Relaxed surfaces of ScTaO4 (P2/c)

Miller indices refer to the conventional cell with roughly a = 4.8 Å, b = 5.7 Å, c = 5.1 Å, beta = 91.4°. A slab's termination, or an adsorbate's site, needn't be the most stable one. Unless it was free, the lattice is the bulk crystal's, which may come from another functional.

A (010) slab (16 O, 4 Sc and 4 Ta atoms), relaxed in RPBE:
24
Lattice="4.8654 0 0 -0.1259 5.1824 0 0 0 25.121" pbc="T T F"
O 1.192 2.882 7.43
O 3.485 4.892 7.43
Sc -0.031 1.296 8.02
Ta 2.338 3.887 8.53
O 1.335 0.286 9.049
O 3.467 2.305 9.049
O 1.296 2.894 10.275
O 3.381 4.879 10.275
Ta 2.401 1.296 10.716
Sc -0.094 3.887 11.501
O 1.141 0.485 11.885
O 3.661 2.107 11.885
O 1.078 3.076 13.236
O 3.599 4.698 13.236
Sc -0.031 1.296 13.62
Ta 2.338 3.887 14.405
O 1.359 0.303 14.846
O 3.444 2.288 14.846
O 1.272 2.877 16.072
O 3.404 4.897 16.072
Ta 2.401 1.296 16.591
Sc -0.094 3.887 17.101
O 1.255 0.291 17.691
O 3.548 2.301 17.691

A (010) slab with H added as an adsorbate (1 H, 32 O, 8 Sc and 8 Ta atoms, net moment 1 μB), relaxed in RPBE with the first 30 atoms held:
49
Lattice="4.7395 5.1824 0 -4.9913 5.1824 0 0 0 25.121" pbc="T T F"
O 1.192 2.882 6.18
O -1.38 4.892 6.18
O 3.485 4.892 6.18
O 1.066 8.064 6.18
Sc -0.031 1.296 6.77
Sc -0.157 6.478 6.77
Ta -2.527 3.887 7.28
Ta 2.338 3.887 7.28
O -1.398 2.305 7.799
O -3.656 5.468 7.799
O 1.209 5.468 7.799
O -1.524 7.488 7.799
O 1.296 2.894 9.025
O -1.484 4.879 9.025
O 3.381 4.879 9.025
O 1.17 8.077 9.025
Ta -2.59 6.478 9.466
Ta 2.275 6.478 9.466
Sc -0.094 3.887 10.251
Sc -0.22 9.069 10.251
O -1.204 2.107 10.635
O -3.85 5.667 10.635
O 1.015 5.667 10.635
O -1.33 7.289 10.635
O 1.078 3.076 11.986
O -1.267 4.698 11.986
O 3.599 4.698 11.986
O 0.952 8.258 11.986
Sc -0.031 1.296 12.37
Sc -0.157 6.478 12.37
Ta 2.304 3.915 13.149
Ta -2.501 3.868 13.175
O -1.416 2.261 13.591
O -3.633 5.483 13.603
O 1.221 5.501 13.579
O -1.508 7.508 13.695
O 1.245 2.942 14.742
O 3.379 4.876 14.801
O 1.167 7.995 14.825
O -1.556 4.762 14.897
Ta -2.605 6.507 15.265
Ta 2.281 6.432 15.362
Sc -0.344 8.848 15.736
Sc -0.1 3.828 15.88
O -1.25 2.159 16.486
O -3.945 5.312 16.531
O 1.126 5.445 16.451
O -1.503 7.395 16.502
H 0.421 0.761 16.938
